Relaxed surfaces of MoV3N4 (Fmm2)

Miller indices refer to the conventional cell with roughly a = 5.5 Å, b = 5.4 Å, c = 9.6 Å. A slab's termination, or an adsorbate's site, needn't be the most stable one. Unless it was free, the lattice is the bulk crystal's, which may come from another functional.

A (001) slab (3 Mo, 12 N and 9 V atoms), relaxed in r2SCAN with the first 8 atoms held:
24
Lattice="3.8521 0 0 -0.1327 3.8498 0 0 0 27.36" pbc="T T F"
V 0 0 12.095
Mo 1.86 1.925 12.088
N 1.926 0 12.919
N -0.066 1.925 12.919
V 2.859 0.959 14.499
V 0.86 2.891 14.499
N 0.937 0.97 15.272
N 2.782 2.88 15.272
Mo 0 0 7.323
V 1.86 1.925 7.423
N 1.926 0 8.115
N -0.066 1.925 8.115
V 2.851 0.967 9.703
V 0.868 2.883 9.703
N 0.923 0.955 10.481
N 2.796 2.894 10.481
Mo 0 0 16.889
V 1.86 1.925 16.894
N 1.926 0 17.704
N -0.066 1.925 17.704
V 2.851 0.967 19.343
V 0.868 2.883 19.343
N 0.932 0.964 19.929
N 2.788 2.885 19.929

A (001) slab (3 Mo, 12 N and 9 V atoms), relaxed in r2SCAN with the first 8 atoms held:
24
Lattice="3.8521 0 0 -0.1327 3.8498 0 0 0 27.3936" pbc="T T F"
V 2.852 0.966 12.088
V 0.867 2.884 12.088
N 0.922 0.955 12.861
N 2.797 2.895 12.861
V 0 0 14.482
Mo 1.86 1.925 14.475
N 1.926 0 15.306
N -0.066 1.925 15.306
V 2.836 0.981 7.373
V 0.883 2.868 7.373
N 0.934 0.967 8.016
N 2.785 2.883 8.016
Mo 0 0 9.678
V 1.86 1.925 9.703
N 1.926 0 10.509
N -0.066 1.925 10.509
V 2.86 0.958 16.891
V 0.859 2.892 16.891
N 0.932 0.965 17.644
N 2.787 2.885 17.644
Mo 0 0 19.298
V 1.86 1.925 19.277
N 1.926 0 19.945
N -0.066 1.925 19.945

A (111) slab (3 Mo, 12 N and 9 V atoms), relaxed in r2SCAN with the first 8 atoms held:
24
Lattice="3.8521 0 0 -1.8597 5.1695 0 0 0 23.819" pbc="T T F"
V 2.852 1.869 10.868
V 0 4.451 10.863
N 0.922 2.591 11.145
N 3.786 0.046 11.17
V 0.867 1.154 12.648
Mo 1.86 3.727 12.647
N 2.797 1.868 12.946
N -0.066 4.498 12.956
V 1.985 0.747 7.361
V -0.866 3.276 7.382
N 0.108 1.469 7.575
N 1.084 4.004 7.571
V 0.989 2.589 9.065
Mo 1.984 5.167 9.059
N 1.932 0.762 9.383
N -0.91 3.297 9.375
V 2.718 0.434 14.459
V -0.133 3.02 14.468
N 0.799 1.158 14.706
N 1.801 3.777 14.736
V -1.078 4.878 16.139
Mo 1.771 2.276 16.21
N 2.614 0.458 16.441
N -0.251 3.086 16.463

A (101) slab (5 Mo, 20 N and 15 V atoms), relaxed in r2SCAN with the first 16 atoms held:
40
Lattice="5.353 0 0 0 5.5401 0 0 0 24.9932" pbc="T T F"
V 0 1.384 10.506
V 2.677 1.389 10.498
Mo 2.677 4.146 10.496
V 0 4.153 10.5
N 1.349 1.364 12.088
N 4.004 1.364 12.088
N 1.338 4.173 12.111
N 4.015 4.173 12.111
V 0 0.004 12.897
Mo 0 2.761 12.895
V 2.677 2.768 12.899
V 2.677 5.539 12.905
N 1.338 2.788 14.51
N 4.015 2.788 14.51
N 1.327 5.519 14.487
N 4.026 5.519 14.487
N 1.353 1.399 7.455
N 4 1.399 7.455
N 1.351 4.137 7.463
N 4.002 4.137 7.463
V 2.677 0.005 8.084
V 0 2.769 8.092
V 2.677 2.762 8.08
Mo 0 5.538 8.06
N 1.33 0.019 9.726
N 4.023 0.019 9.726
N 1.325 2.748 9.713
N 4.028 2.748 9.713
V 0 1.379 15.321
Mo 2.677 1.375 15.317
V 0 4.155 15.288
V 2.677 4.163 15.261
N 1.347 4.132 16.858
N 4.006 4.132 16.858
N 1.341 1.404 16.983
N 4.012 1.404 16.983
V 0 2.807 17.578
V 2.677 2.861 17.599
V 2.677 5.459 17.607
Mo 0 5.487 17.68

A (012) slab (6 Mo, 24 N and 18 V atoms), relaxed in r2SCAN with the first 16 atoms held:
48
Lattice="5.5406 0 0 2.7703 7.1884 0 0 0 23.8362" pbc="T T F"
N 1.385 2.754 10.904
N 4.155 2.754 10.904
N 2.77 6.309 10.877
N 5.541 6.326 10.863
V 2.77 1.207 11.184
Mo 5.541 1.202 11.178
V 4.16 4.805 11.187
V 6.921 4.805 11.187
N 2.77 4.332 12.649
N 1.385 0.761 12.69
N 4.155 0.761 12.69
N 5.541 4.316 12.664
V 1.39 2.811 12.973
V 4.151 2.811 12.973
V 2.77 6.403 12.97
Mo 5.541 6.398 12.964
N 2.77 2.999 7.352
N 5.541 3.005 7.395
N 4.133 6.7 7.382
N 6.948 6.7 7.382
Mo 5.541 5.261 7.61
V 1.375 1.635 7.682
V 4.166 1.635 7.682
V 2.77 5.292 7.668
N 2.77 1.114 9.119
N 5.541 1.136 9.101
N 4.159 4.757 9.111
N 6.922 4.757 9.111
Mo 2.77 3.196 9.366
V 5.541 3.207 9.368
V 4.147 6.793 9.378
V 6.934 6.793 9.378
N 2.77 2.332 14.45
N 5.541 2.347 14.456
N 4.155 5.965 14.47
N 6.926 5.965 14.47
V 1.374 0.805 14.765
V 4.166 0.805 14.765
Mo 2.77 4.394 14.771
V 5.541 4.396 14.774
N 5.541 0.343 16.207
N 2.77 0.38 16.214
N 4.173 4.013 16.265
N 6.908 4.013 16.265
V 2.77 2.36 16.458
Mo 5.541 2.396 16.513
V 4.176 6.041 16.46
V 6.905 6.041 16.46

A (110) slab (6 Mo, 24 N and 18 V atoms), relaxed in r2SCAN with the first 16 atoms held:
48
Lattice="3.8521 0 0 0 9.5955 0 0 0 25.1747" pbc="T T F"
N 1.793 0.821 11.14
V 3.719 4.795 11.14
N 1.793 5.619 11.14
Mo 3.719 9.585 11.14
V 2.72 2.401 12.106
N 0.79 3.175 12.094
V 2.727 7.199 12.099
N 0.805 7.972 12.11
N 3.653 0.821 13.065
Mo 1.727 4.788 13.065
N 3.653 5.619 13.065
V 1.727 9.593 13.065
V 0.734 2.401 14.024
N 2.664 3.175 14.035
V 0.727 7.199 14.03
N 2.649 7.972 14.019
N 2.053 0.773 7.337
N 2.1 5.587 7.303
Mo 3.849 9.551 7.334
V 3.826 4.786 7.377
V 2.795 2.366 8.274
N 0.901 3.184 8.298
V 2.82 7.199 8.26
N 0.935 7.997 8.337
N 3.796 0.809 9.207
Mo 1.872 4.784 9.197
N 3.801 5.623 9.221
V 1.863 9.585 9.203
V 0.853 2.41 10.159
N 2.794 3.167 10.196
V 0.848 7.212 10.172
N 2.781 7.968 10.184
Mo 3.598 0.002 15.005
N 1.666 0.817 14.979
V 3.596 4.812 15.015
N 1.662 5.608 14.991
N 0.64 3.168 15.94
N 0.658 7.962 15.939
V 2.581 2.382 15.966
V 2.59 7.188 15.951
N 3.539 5.628 16.848
N 3.537 0.808 16.892
Mo 1.635 4.781 16.94
V 1.665 9.566 16.91
V 0.608 2.379 17.754
N 2.391 3.122 17.841
V 0.621 7.197 17.756
N 2.367 7.962 17.819

A (100) slab (4 Mo, 16 N and 12 V atoms), relaxed in r2SCAN with the first 16 atoms held:
32
Lattice="5.353 0 0 -2.6765 4.7977 0 0 0 24.2809" pbc="T T F"
N 1.338 0.821 10.065
N 4.015 0.821 10.065
V 0 2.401 10.06
V 2.677 2.401 10.07
N -1.327 3.175 11.45
N 1.327 3.175 11.45
V 0 4.795 11.45
Mo 2.677 4.788 11.45
N 1.338 0.821 12.835
N 4.015 0.821 12.835
V 0 2.401 12.84
V 2.677 2.401 12.831
N -1.349 3.175 14.221
N 1.349 3.175 14.221
Mo 0 4.788 14.221
V 2.677 4.795 14.221
N 1.327 0.921 7.373
N 4.026 0.921 7.373
V 2.677 2.301 7.435
V 0 2.257 7.451
Mo 0 4.792 8.623
V 0 0.004 8.654
N -1.357 3.194 8.675
N 1.357 3.194 8.675
N 1.336 0.829 15.627
N 4.017 0.829 15.627
V 0 2.395 15.619
V 2.677 2.393 15.641
N -1.321 3.261 16.891
N 1.321 3.261 16.891
V 0 4.651 16.873
Mo 2.677 4.692 16.927

A (102) slab (6 Mo, 24 N and 18 V atoms), relaxed in r2SCAN with the first 20 atoms held:
48
Lattice="5.353 0 0 -2.6765 7.3292 0 0 0 24.8727" pbc="T T F"
Mo 0 5.228 10.323
V 2.677 5.233 10.329
N 1.327 2.078 10.917
N 4.026 2.078 10.917
V 0 0.521 11.242
V 2.677 0.528 11.236
N -1.338 4.725 11.858
N 1.338 4.725 11.858
V 0 3.139 12.142
Mo 2.677 3.134 12.136
N -1.327 7.313 12.73
N 1.327 7.313 12.73
V 2.677 5.763 13.049
V 0 5.756 13.055
N 1.338 2.631 13.672
N 4.015 2.631 13.672
Mo 0 1.04 13.95
V 2.677 1.045 13.956
N -1.349 5.219 14.544
N 1.349 5.219 14.544
N -1.329 6.195 7.461
N 1.329 6.195 7.461
V 0 4.892 7.708
V 2.677 4.855 7.728
N 1.354 1.553 8.307
N 3.999 1.553 8.307
Mo 0 0.065 8.487
V 2.677 0.082 8.508
N -1.347 4.148 9.089
N 1.347 4.148 9.089
V 0 2.59 9.402
V 2.677 2.583 9.399
N -1.346 6.823 10.061
N 1.346 6.823 10.061
V 0 3.677 14.827
V 2.677 3.666 14.845
N 1.329 0.519 15.536
N 4.024 0.519 15.536
V 2.677 6.239 15.82
Mo 0 6.251 15.823
N 1.327 3.106 16.306
N 4.026 3.106 16.306
V 2.677 1.648 16.536
V 0 1.671 16.586
N -1.336 5.592 17.256
N 1.336 5.592 17.256
V 0 4.171 17.436
Mo 2.677 4.148 17.496
